Relaxed crystal structures

Mg26SnSe27 (F-43m), relaxed in HSEsol:
{"group": "F-43m", "cell": {"a": 17.835}, "sites": [["Sn", "4a", 0, 0, 0], ["Mg", "48h", 0.1688, 0.1688, -0.0005], ["Mg", "24f", 0.3333, 0, 0], ["Mg", "16e", 0.3334, 0.3334, 0.3334], ["Mg", "16e", 0.6666, 0.6666, 0.6666], ["Se", "16e", 0.0916, 0.0916, 0.0916], ["Se", "48h", 0.0834, 0.0834, 0.75], ["Se", "24g", 0.084, 0.25, 0.25], ["Se", "16e", 0.4167, 0.4167, 0.4167], ["Se", "4d", 0.75, 0.75, 0.75]]}

Mg26GeSe27 (F-43m), relaxed in HSEsol:
{"group": "F-43m", "cell": {"a": 17.789}, "sites": [["Ge", "4a", 0, 0, 0], ["Mg", "48h", 0.1677, 0.1677, -0.0003], ["Mg", "24f", 0.3333, 0, 0], ["Mg", "16e", 0.3334, 0.3334, 0.3334], ["Mg", "16e", 0.6667, 0.6667, 0.6667], ["Se", "16e", 0.0871, 0.0871, 0.0871], ["Se", "48h", 0.0834, 0.0834, 0.75], ["Se", "24g", 0.0837, 0.25, 0.25], ["Se", "16e", 0.4167, 0.4167, 0.4167], ["Se", "4d", 0.75, 0.75, 0.75]]}

Mg26SiSe27 (F-43m), relaxed in HSEsol:
{"group": "F-43m", "cell": {"a": 17.779}, "sites": [["Si", "4a", 0, 0, 0], ["Mg", "48h", 0.1674, 0.1674, -0.0002], ["Mg", "24f", 0.3333, 0, 0], ["Mg", "16e", 0.3334, 0.3334, 0.3334], ["Mg", "16e", 0.6666, 0.6666, 0.6666], ["Se", "16e", 0.0856, 0.0856, 0.0856], ["Se", "48h", 0.0833, 0.0833, 0.75], ["Se", "24g", 0.0836, 0.25, 0.25], ["Se", "16e", 0.4167, 0.4167, 0.4167], ["Se", "4d", 0.75, 0.75, 0.75]]}

Mg27PtSe26 (F-43m), relaxed in HSEsol:
{"group": "F-43m", "cell": {"a": 17.743}, "sites": [["Pt", "4a", 0, 0, 0], ["Se", "48h", 0.1666, 0.1666, -0.0002], ["Se", "24f", 0.3334, 0, 0], ["Se", "16e", 0.3333, 0.3333, 0.3333], ["Se", "16e", 0.6666, 0.6666, 0.6666], ["Mg", "16e", 0.0835, 0.0835, 0.0835], ["Mg", "48h", 0.0833, 0.0833, 0.75], ["Mg", "24g", 0.0833, 0.25, 0.25], ["Mg", "16e", 0.4167, 0.4167, 0.4167], ["Mg", "4d", 0.75, 0.75, 0.75]]}

Mg26SnSe27 (Fm-3m), relaxed in HSEsol:
{"group": "Fm-3m", "cell": {"a": 16.366}, "sites": [["Sn", "4a", 0, 0, 0], ["Mg", "48h", 0, 0.1675, 0.1675], ["Mg", "24e", 0.3355, 0, 0], ["Mg", "32f", 0.3333, 0.3333, 0.3333], ["Se", "4b", 0.5, 0.5, 0.5], ["Se", "24e", 0.174, 0, 0], ["Se", "32f", 0.1667, 0.1667, 0.1667], ["Se", "48i", 0.5, 0.1668, 0.1668]]}
